Relaxed structures from a DFT study of these cases:
- the reaction La* + Hhfac(g) → La(hfac)* + H* (on O) at a top La atom (originally bonded to 6 O) on bare hexagonal La2O3(0001)
- a top La atom (originally bonded to 6 O) carrying 1 hfac (the surface has 1 H on its O atoms) on bare hexagonal La2O3(0001)

They can include metastable forms and reference structures, such as a clean host or a free molecule. Learned potentials proposed many of the starting structures, and made any amorphous part.

A slab (C5F6H2La36O56), relaxed in r2SCAN+rVV10 with the first 45 atoms held:
105
Lattice="11.7859 0 0 -5.893 10.2069 0 0 0 30" pbc="T T F"
O 1.963 1.134 6
O 5.891 1.134 6
O 9.82 1.134 6
O -0.001 4.536 6
O 3.927 4.536 6
O 7.856 4.536 6
O -1.966 7.938 6
O 1.963 7.938 6
O 5.891 7.938 6
La -0.001 2.267 6.603
La 3.928 2.267 6.603
La 7.856 2.267 6.603
La -1.965 5.67 6.603
La 1.963 5.67 6.603
La 5.892 5.67 6.603
La -3.93 9.072 6.603
La -0.001 9.072 6.603
La 3.928 9.072 6.603
O 3.926 0 8.106
O 7.855 0 8.106
O 11.784 0 8.106
O 1.962 3.402 8.106
O 5.891 3.402 8.106
O 9.819 3.402 8.106
O -0.002 6.805 8.106
O 3.926 6.805 8.106
O 7.855 6.805 8.106
La 1.96 1.131 9.585
La 5.888 1.131 9.585
La 9.817 1.131 9.585
La -0.005 4.533 9.585
La 3.924 4.533 9.585
La 7.853 4.533 9.585
La -1.969 7.936 9.585
La 1.96 7.936 9.585
La 5.888 7.936 9.585
O -0.004 2.265 10.241
O 3.924 2.265 10.241
O 7.853 2.265 10.241
O -1.968 5.668 10.241
O 1.96 5.668 10.241
O 5.889 5.668 10.241
O -3.933 9.07 10.241
O -0.004 9.07 10.241
O 3.924 9.07 10.241
O 1.964 1.082 11.97
O 9.801 1.115 11.976
O -1.983 7.924 12.02
O 1.97 7.913 12.025
O 5.899 7.963 11.951
O 5.908 1.166 12.074
O 3.884 4.544 12.103
O 7.885 4.533 12.103
O -0.013 4.572 12.174
La 0.007 2.217 12.666
La 3.873 2.243 12.695
La 7.898 2.249 12.664
La 5.88 5.726 12.673
La -3.936 9.051 12.678
La -0.004 9.07 12.682
La 3.936 9.056 12.689
La -1.982 5.723 12.757
La 1.962 5.707 12.767
O 1.88 3.026 14.136
O 7.645 6.904 14.105
O 9.888 3.127 14.186
O 4.153 6.999 14.191
O -0.01 7.111 14.152
O -1.957 10.194 14.187
O 5.854 3.479 14.265
O 2.092 10.125 14.269
O 5.798 10.174 14.264
La -0.036 4.403 15.537
O 1.99 5.542 15.472
La 7.776 4.489 15.615
O -2.026 5.622 15.643
La 1.961 1.135 15.736
La 5.884 1.16 15.663
La 9.82 1.189 15.684
La 4.045 4.505 15.713
La 1.834 7.89 15.731
La 5.983 7.892 15.665
La -1.884 7.982 15.735
O 3.937 2.274 16.329
O 7.85 2.278 16.3
O -3.879 9.048 16.311
O 0.014 9.206 16.335
O -0.013 2.287 16.415
O 5.947 5.663 16.383
O 3.945 9.104 16.706
O 0.018 6.69 17.365
H 3.884 8.834 17.629
O 2.829 6.823 17.927
F -1.728 4.54 18.475
C 0.035 6.123 18.482
F -2.279 6.636 18.645
F 4.082 4.381 18.704
C 2.455 6.06 18.838
C -1.357 5.727 19.013
C 1.147 5.734 19.229
C 3.611 5.339 19.554
F 4.62 6.165 19.823
H 0.998 5.153 20.126
F -1.412 5.599 20.338
F 3.259 4.722 20.685

A slab (C5F6H2La36O56), relaxed in r2SCAN+rVV10 with the first 45 atoms held:
105
Lattice="11.7859 0 0 -5.893 10.2069 0 0 0 30" pbc="T T F"
O 1.963 1.134 6
O 5.891 1.134 6
O 9.82 1.134 6
O -0.001 4.536 6
O 3.927 4.536 6
O 7.856 4.536 6
O -1.966 7.938 6
O 1.963 7.938 6
O 5.891 7.938 6
La -0.001 2.267 6.603
La 3.928 2.267 6.603
La 7.856 2.267 6.603
La -1.965 5.67 6.603
La 1.963 5.67 6.603
La 5.892 5.67 6.603
La -3.93 9.072 6.603
La -0.001 9.072 6.603
La 3.928 9.072 6.603
O 3.926 0 8.106
O 7.855 0 8.106
O 11.784 0 8.106
O 1.962 3.402 8.106
O 5.891 3.402 8.106
O 9.819 3.402 8.106
O -0.002 6.805 8.106
O 3.926 6.805 8.106
O 7.855 6.805 8.106
La 1.96 1.131 9.585
La 5.888 1.131 9.585
La 9.817 1.131 9.585
La -0.005 4.533 9.585
La 3.924 4.533 9.585
La 7.853 4.533 9.585
La -1.969 7.936 9.585
La 1.96 7.936 9.585
La 5.888 7.936 9.585
O -0.004 2.265 10.241
O 3.924 2.265 10.241
O 7.853 2.265 10.241
O -1.968 5.668 10.241
O 1.96 5.668 10.241
O 5.889 5.668 10.241
O -3.933 9.07 10.241
O -0.004 9.07 10.241
O 3.924 9.07 10.241
O 1.93 1.128 11.952
O 9.859 1.16 11.969
O 0.013 4.525 12.017
O 5.909 7.928 11.978
O -1.953 7.955 12.028
O 5.898 1.091 12.103
O 7.813 4.536 12.074
O 3.91 4.561 12.102
O 1.931 7.909 12.172
La 3.878 2.229 12.673
La 7.899 2.233 12.697
La 0.013 2.273 12.68
La -1.967 5.666 12.683
La 5.88 5.714 12.663
La -3.927 9.087 12.69
La 3.959 9.106 12.666
La 1.917 5.627 12.754
La -0.036 9.053 12.765
O 8.223 0.121 14.134
O 1.977 3.18 14.105
O 3.63 0.097 14.195
O 9.813 3.414 14.186
O -0.259 6.627 14.154
O 4.114 6.993 14.188
O 5.842 3.326 14.266
O -3.929 6.962 14.269
O -5.829 10.14 14.262
O 0.09 9.157 15.442
La 2.087 7.966 15.541
La 3.999 4.49 15.612
La 9.812 1.13 15.736
La 1.95 1.237 15.668
La 5.85 1.248 15.716
La 7.83 4.513 15.666
La -0.086 4.59 15.744
O 2.029 5.64 15.685
La -1.87 7.854 15.721
La 5.834 7.91 15.682
O -0.014 2.325 16.307
O 7.836 2.27 16.334
O -2.098 5.622 16.336
O 5.879 5.659 16.296
O 3.897 2.32 16.38
O 3.908 9.049 16.415
O -3.977 9.07 16.707
O 0.068 6.91 17.371
H -3.717 9.154 17.631
O -1.43 9.3 17.889
F 2.776 6.457 18.53
C 0.529 7.203 18.498
F 5.935 1.383 18.711
F 1.226 4.939 18.676
C -0.611 9.343 18.828
C 1.553 6.191 19.047
C 0.299 8.36 19.244
C 5.322 0.496 19.547
F 4.099 0.961 19.797
H 0.855 8.514 20.156
F 1.667 6.208 20.376
F 6.012 0.494 20.691

A slab (C5F6H2La36O56), relaxed in r2SCAN+rVV10 with the first 45 atoms held:
105
Lattice="11.7859 0 0 -5.893 10.2069 0 0 0 30" pbc="T T F"
O 1.963 1.134 6
O 5.891 1.134 6
O 9.82 1.134 6
O -0.001 4.536 6
O 3.927 4.536 6
O 7.856 4.536 6
O -1.966 7.938 6
O 1.963 7.938 6
O 5.891 7.938 6
La -0.001 2.267 6.603
La 3.928 2.267 6.603
La 7.856 2.267 6.603
La -1.965 5.67 6.603
La 1.963 5.67 6.603
La 5.892 5.67 6.603
La -3.93 9.072 6.603
La -0.001 9.072 6.603
La 3.928 9.072 6.603
O 3.926 0 8.106
O 7.855 0 8.106
O 11.784 0 8.106
O 1.962 3.402 8.106
O 5.891 3.402 8.106
O 9.819 3.402 8.106
O -0.002 6.805 8.106
O 3.926 6.805 8.106
O 7.855 6.805 8.106
La 1.96 1.131 9.585
La 5.888 1.131 9.585
La 9.817 1.131 9.585
La -0.005 4.533 9.585
La 3.924 4.533 9.585
La 7.853 4.533 9.585
La -1.969 7.936 9.585
La 1.96 7.936 9.585
La 5.888 7.936 9.585
O -0.004 2.265 10.241
O 3.924 2.265 10.241
O 7.853 2.265 10.241
O -1.968 5.668 10.241
O 1.96 5.668 10.241
O 5.889 5.668 10.241
O -3.933 9.07 10.241
O -0.004 9.07 10.241
O 3.924 9.07 10.241
O 9.845 1.126 11.952
O 1.921 1.157 11.972
O -0.022 4.529 12.024
O 5.868 7.932 11.975
O 1.945 7.956 12.022
O 5.878 1.091 12.1
O 3.961 4.534 12.074
O 7.869 4.562 12.101
O -1.938 7.91 12.169
La 3.879 2.232 12.694
La 7.898 2.229 12.672
La -0.022 2.271 12.678
La 1.96 5.67 12.682
La 5.897 5.716 12.663
La -3.967 9.102 12.665
La 3.917 9.086 12.689
La -1.93 5.63 12.757
La 0.031 9.052 12.764
O 3.579 0.109 14.134
O 9.799 3.165 14.106
O 8.127 0.09 14.189
O 1.954 3.406 14.184
O 0.261 6.658 14.152
O 7.653 6.996 14.181
O 5.94 3.335 14.261
O 3.929 6.955 14.264
O 5.818 10.147 14.259
La -2.093 7.976 15.542
O -0.097 9.157 15.52
La 7.778 4.488 15.613
O -2.033 5.64 15.633
La 1.961 1.133 15.73
La 5.92 1.248 15.709
La 9.825 1.234 15.665
La 3.953 4.514 15.658
La 0.079 4.581 15.731
La 1.857 7.847 15.738
La 5.941 7.908 15.681
O 0.002 2.323 16.312
O 3.936 2.273 16.324
O 2.09 5.609 16.323
O 5.902 5.658 16.301
O 7.877 2.315 16.38
O -3.92 9.054 16.407
O 3.968 9.072 16.7
O -0.085 6.849 17.376
H 3.697 9.152 17.622
O 1.466 9.193 17.967
F -2.856 6.47 18.431
C -0.59 7.164 18.479
F -1.349 4.917 18.64
F 5.833 1.312 18.685
C 0.591 9.275 18.848
C -1.657 6.178 18.995
C -0.374 8.326 19.218
C 6.433 0.439 19.547
F 7.649 0.91 19.81
H -0.974 8.505 20.097
F -1.821 6.205 20.317
F 5.721 0.455 20.677

A slab (C5F6H2La36O56), relaxed in r2SCAN+rVV10 with the first 45 atoms held:
105
Lattice="11.7859 0 0 -5.893 10.2069 0 0 0 30" pbc="T T F"
O 1.963 1.134 6
O 5.891 1.134 6
O 9.82 1.134 6
O -0.001 4.536 6
O 3.927 4.536 6
O 7.856 4.536 6
O -1.966 7.938 6
O 1.963 7.938 6
O 5.891 7.938 6
La -0.001 2.267 6.603
La 3.928 2.267 6.603
La 7.856 2.267 6.603
La -1.965 5.67 6.603
La 1.963 5.67 6.603
La 5.892 5.67 6.603
La -3.93 9.072 6.603
La -0.001 9.072 6.603
La 3.928 9.072 6.603
O 3.926 0 8.106
O 7.855 0 8.106
O 11.784 0 8.106
O 1.962 3.402 8.106
O 5.891 3.402 8.106
O 9.819 3.402 8.106
O -0.002 6.805 8.106
O 3.926 6.805 8.106
O 7.855 6.805 8.106
La 1.96 1.131 9.585
La 5.888 1.131 9.585
La 9.817 1.131 9.585
La -0.005 4.533 9.585
La 3.924 4.533 9.585
La 7.853 4.533 9.585
La -1.969 7.936 9.585
La 1.96 7.936 9.585
La 5.888 7.936 9.585
O -0.004 2.265 10.241
O 3.924 2.265 10.241
O 7.853 2.265 10.241
O -1.968 5.668 10.241
O 1.96 5.668 10.241
O 5.889 5.668 10.241
O -3.933 9.07 10.241
O -0.004 9.07 10.241
O 3.924 9.07 10.241
O 1.928 1.119 11.986
O 9.864 1.147 11.968
O -0.017 4.494 11.975
O 7.834 4.557 12.022
O 5.903 7.934 12.043
O 5.875 1.103 12.083
O 3.959 4.545 12.087
O 1.935 7.948 12.102
O -1.964 7.952 12.085
La 3.871 2.244 12.678
La 0.01 2.27 12.685
La 7.886 2.257 12.685
La 1.915 5.633 12.706
La -1.948 5.653 12.687
La 5.91 5.693 12.661
La -3.929 9.093 12.705
La -0.015 9.068 12.749
La 3.924 9.105 12.686
O 1.944 3.379 14.086
O 3.709 0.172 14.165
O 8.175 0.284 14.191
O -0.046 6.454 14.154
O -3.875 6.747 14.227
O 3.91 6.885 14.227
O 5.82 10.183 14.221
O 6.037 3.273 14.298
O 9.696 3.392 14.255
O 0.071 9.075 15.255
La 5.76 1.15 15.625
La 3.957 4.544 15.596
La 7.868 4.617 15.638
La 1.978 1.122 15.74
La 9.886 1.066 15.68
La -1.969 7.909 15.721
La 2.027 7.85 15.714
La 5.865 7.94 15.703
La -0.008 4.562 15.761
O 3.918 2.345 16.232
O 2.048 5.606 16.23
O 0.01 2.266 16.258
O 5.901 5.673 16.262
O -3.957 9.02 16.278
O -2.028 5.667 16.387
O 3.914 9.041 16.408
O 7.809 2.233 16.767
O 0.071 7.438 17.627
O -1.369 9.928 17.6
H 7.806 2.271 17.73
F 2.324 0.939 18.525
C -0.762 7.201 18.523
C -1.984 9.345 18.517
F 0.032 4.937 18.557
C -1.811 8.027 18.961
C -0.594 5.875 19.3
C -3.018 10.185 19.3
F -1.757 5.353 19.707
H -2.468 7.653 19.732
F -4.019 9.457 19.802
F 3.483 0.606 20.319
F 0.167 6.08 20.387
